Relaxed structures: amorphous Bi62Ti38 oxide

A learned potential made each cell by melting and quenching, and DFT then relaxed it at 0 K.

A cell of the glass, with its volume free (Bi24O64Ti14), relaxed in r2SCAN+rVV10:
102
Lattice="11.4673 0 0 0 11.4673 0 0 0 11.4673" pbc="T T T"
O 7.221 8.813 0.375
O 4.878 5.162 0.478
O 0.371 8.715 0.465
O 3.641 8.44 0.572
O 6.675 2.49 0.954
O 1.239 6.015 1.14
Ti 3.847 10.196 1.09
O 1.193 1.915 1.218
Ti 7.101 10.422 1.192
Bi 9.773 8.112 1.324
Bi 5.297 7.027 1.368
O 9.178 5.499 1.643
O 9.403 1.56 1.828
Bi 4.561 3.119 1.844
O 8.888 9.97 2.016
Bi 1.791 7.954 2.095
O 4.071 0.988 2.183
Bi 10.627 3.395 2.191
O 0.243 11.001 2.215
O 5.536 9.874 2.287
Ti 7.628 2.065 2.393
O 2.78 10.18 2.58
O 7.295 0.25 2.79
O 6.729 6.074 2.868
Bi 1.856 0.841 3.003
O 2.643 3.665 3.04
O 11.252 8.161 2.994
O 8.508 3.519 3.226
O 4.134 6.275 3.155
Ti 8.49 5.492 3.322
Bi 9.91 11.417 3.3
O 11.357 2.012 3.756
O 6.262 2.444 3.761
Bi 5.267 11.43 3.801
O 9.09 7.154 3.874
O 1.482 6.433 4.001
O 10.431 5.002 4.108
Ti 2.754 5.03 4.159
Ti 11.058 6.747 4.22
Ti 5.592 5.929 4.44
Bi 7.526 8.78 4.79
O 7.288 5.06 5.087
Ti 7.294 3.188 5.183
O 4.398 4.743 5.184
O 3.931 10.139 5.19
O 9.294 10.016 5.327
O 5.669 7.421 5.398
O 8.829 2.332 5.634
O 1.863 4.322 5.659
Bi 2.08 8.875 5.692
Bi 11.445 2.788 5.762
O 11.034 7.436 5.87
O 6.453 10.429 5.888
O 1.676 1.394 6.083
Bi 4.117 2.352 6.32
O 0.297 9.958 6.469
O 6.261 2.759 6.559
O 8.232 7.98 6.638
Ti 10.052 9.116 6.749
Ti 4.826 10.297 6.815
Bi 8.535 0.617 7.109
O 10.63 1.184 7.228
Bi 9.685 5.919 7.165
O 2.511 7.372 7.163
O 4.684 0.515 7.49
O 2.876 9.946 7.45
Bi 1.075 0.095 7.742
Bi 2.07 5.168 7.68
Bi 6.186 6.95 7.732
O 11.394 4.697 7.852
O 5.306 8.884 8.038
O 3.496 3.306 8.052
O 9.432 10.197 8.062
O 10.335 7.673 8.262
O 8.878 4.759 8.869
O 4.365 6.404 9.026
O 8.576 1.51 9.105
Bi 3.077 8.3 9.085
Bi 10.251 3.048 9.321
O 7.513 7.296 9.429
O 0.751 9.586 9.427
Bi 7.838 9.402 9.725
O 1.3 6.968 9.756
Ti 11.195 8.147 9.812
O 1.165 1.638 9.868
O 5.995 1.995 9.866
Bi 4.512 4.384 9.928
Bi 4.243 0.75 10.031
O 2.329 4.51 10.309
O 9.72 9.079 10.648
Ti 7.572 1.797 10.672
O 10.474 6.38 10.773
Bi 8.443 5.521 10.869
O 8.792 3.276 11.023
Ti 0.805 5.606 10.984
Ti 1.669 2.744 11.113
O 0.06 3.844 11.14
O 3.636 2.522 11.321
O 7.804 0.09 11.357
Bi 0.416 10.885 11.4
O 5.26 10.939 11.425
O 2.548 10.951 11.402

A cell of the glass, with its volume free (Bi24O64Ti14), relaxed in r2SCAN+rVV10:
102
Lattice="11.4697 0 0 0 11.4697 0 0 0 11.4697" pbc="T T T"
O 1.202 9.367 0.24
O 1.612 4.165 1.029
O 9.789 5.011 1
O 4.981 4.636 1.098
Bi 6.235 6.52 1.066
O 8.111 7.926 1.09
O 7.946 2.16 1.202
Ti 1.737 2.258 1.225
Ti 9.576 3.217 1.46
Bi 6.478 10.034 1.56
O 3.638 2.165 1.727
O 11.11 2.327 1.682
O 1.585 0.433 1.869
Bi 0.062 10.414 2.08
O 8.38 11.234 2.209
Bi 9.347 6.899 2.533
O 5.87 0.535 2.556
Bi 2.802 7.905 2.553
O 4.576 9.554 2.619
O 7.401 5.875 2.79
Ti 7.372 1.606 2.869
Bi 0.6 4.73 2.983
Bi 3.695 0.326 3.139
Bi 4.232 3.784 3.075
O 8.943 3.312 3.195
O 1.343 9.269 3.331
O 1.836 3.083 3.41
O 9.629 8.897 3.425
O 6.407 3.112 3.467
O 2.057 6.113 3.495
O 6.938 9.502 3.8
Ti 8.657 10.37 3.871
O 10.648 11.211 4.027
Ti 7.59 4.545 4.284
O 3.868 7.815 4.444
O 8.25 0.965 4.468
Bi 10.267 1.842 4.581
O 4.051 1.984 4.61
O 9.073 5.888 4.61
Ti 5.121 9.159 4.553
O 4.246 10.618 5.153
O 0.179 4.482 5.287
O 6.252 5.111 5.271
Bi 2.136 2.62 5.743
O 8.722 3.724 5.756
Bi 0.002 9.658 5.765
O 8.789 9.968 5.767
O 3.235 4.42 6.002
Ti 10.141 5.108 6.017
Bi 2.236 6.597 6.195
Bi 8.082 7.831 6.191
O 6.001 8.702 6.171
Bi 5.538 1.068 6.26
O 1.265 11.41 6.304
O 10.399 1.418 6.68
O 10.396 6.887 6.774
O 1.734 8.724 6.767
O 3.624 1.482 7.215
Bi 5.092 4.757 7.17
O 6.382 2.753 7.254
O 4.022 6.813 7.344
Bi 2.887 10.436 7.362
O 6.78 6.584 7.679
O 10.785 10.384 7.73
Bi 8.686 10.89 7.713
Bi 8.564 2.856 7.811
O 10.117 4.579 7.788
Ti 0.12 0.778 8.02
O 5.947 11.004 8.038
O 1.263 2.371 8.087
O 8.264 8.83 8.141
O 1.252 5.986 8.161
Bi 5.355 8.279 8.234
Ti 10.986 6.335 8.529
O 1.795 0.05 8.999
Ti 2.861 1.956 8.995
O 7.825 4.269 9.243
O 10.294 0.953 9.256
O 3.767 3.469 9.317
Ti 7.109 6.019 9.434
O 11.337 7.926 9.491
O 9.075 6.468 9.573
O 2.938 9.154 9.566
O 5.373 5.482 9.729
Ti 6.02 0.028 9.789
O 4.295 0.878 9.764
O 7.172 1.488 10.013
O 11.148 5.179 10.163
O 6.801 7.72 10.248
O 7.769 10.536 10.196
Ti 1.476 8.244 10.328
Bi 1.802 4.805 10.393
Bi 8.823 8.546 10.372
Ti 9.382 4.812 10.637
Bi 5.637 3.585 10.759
O 2.001 1.964 10.933
O 9.517 3.028 10.916
Bi 2.963 10.936 10.927
Bi 8.972 0.831 11.042
O 5.219 10.445 11.14
O 2.1 6.776 11.152
O 7.42 5.241 11.369

A cell of the glass, with its volume free (Bi24O64Ti14), relaxed in r2SCAN+rVV10:
102
Lattice="11.6253 0 0 0 11.6253 0 0 0 11.6253" pbc="T T T"
O 6.227 1.624 0.183
O 8.579 2.99 0.205
O 2.906 5.422 0.16
Ti 10.991 10.548 0.162
Ti 4.317 1.861 0.438
Bi 3.092 10.079 0.43
O 11.458 8.718 0.584
Bi 10.282 4.914 0.741
Bi 1.69 7.192 0.78
O 4.972 9.21 1.201
Bi 0.182 1.778 1.282
Bi 6.53 7.764 1.418
Bi 8.023 1.292 1.573
O 5.209 5.944 1.556
O 0.082 6.332 1.845
O 0.043 3.795 1.966
O 3.776 1.761 2.124
O 10.735 10.855 2.054
O 9.006 5.303 2.426
O 10.041 1.761 2.604
O 7.1 2.899 2.69
Bi 2.354 4.036 2.733
O 7.461 9.452 2.703
Bi 10.71 8.053 2.8
O 2.811 10.845 2.859
O 2.939 6.279 3.13
O 1.087 8.7 3.167
O 1.437 2.003 3.331
Bi 5.063 9.91 3.401
Ti 7.871 4.365 3.457
O 5.604 7.675 3.458
Ti 10.045 0.06 3.646
O 4.451 4.075 3.611
Ti 4.654 5.92 3.606
Ti 2.897 0.872 3.718
O 8.267 0.064 3.792
O 4.706 0.504 4.329
O 6.667 5.447 4.31
Ti 8.046 9.793 4.348
Ti 1.904 9.747 4.419
O 10.046 10.002 4.596
Bi 11.026 3.221 4.66
O 11.171 6.961 4.667
O 1.552 4.423 4.8
Bi 5.45 2.477 4.949
O 8.755 3.632 4.851
O 8.472 8.04 4.915
O 3.533 9.162 4.893
O 1.802 11.564 5.026
O 10.574 1.076 5.11
O 3.328 2.319 5.315
Bi 1.792 6.545 5.392
O 6.495 9.956 5.383
O 4.374 6.107 5.572
Bi 6.632 7.158 5.745
O 0.906 9.244 5.998
Bi 10.46 8.21 6.213
O 0.737 2.333 6.374
Ti 2.274 3.256 6.467
Bi 0.31 0.194 6.621
Bi 4.745 10.736 6.693
O 10.477 4.293 6.752
O 5.596 1.115 7.005
O 8.013 5.997 7.02
O 5.098 3.907 7.062
Bi 8.403 3.941 7.095
O 2.418 5.04 7.171
O 0.43 6.905 7.172
Ti 4.265 5.574 7.461
O 3.235 7.682 7.841
O 2.339 10.905 7.867
O 5.546 6.76 8.071
O 2.66 2.586 8.193
Bi 1.578 8.868 8.38
O 5.443 9.581 8.434
Bi 11.221 5.416 8.492
Bi 5.012 2.405 8.603
O 11.619 0.98 8.845
O 10.076 7.282 8.861
Ti 4.607 8.165 9.125
O 9.138 4.722 9.176
O 7.013 2.942 9.337
O 4.115 4.962 9.382
Bi 7.916 6.486 9.451
Bi 2 0.735 9.596
Bi 9.957 1.957 9.902
Bi 2.198 4.247 10.075
O 3.102 9.003 10.085
O 10.183 9.728 10.323
O 0.494 6.764 10.597
Ti 10.529 7.942 10.625
O 5.203 7.288 10.708
O 11.399 3.048 10.942
O 6.817 5.221 10.996
Ti 6.886 3.324 11.085
O 2.679 2.501 11.208
O 3.973 0.188 11.288
O 1.017 11.095 11.264
Ti 4.885 5.546 11.405
O 9.129 7.125 11.387
O 10.027 0.608 11.541
O 4.986 3.64 11.534
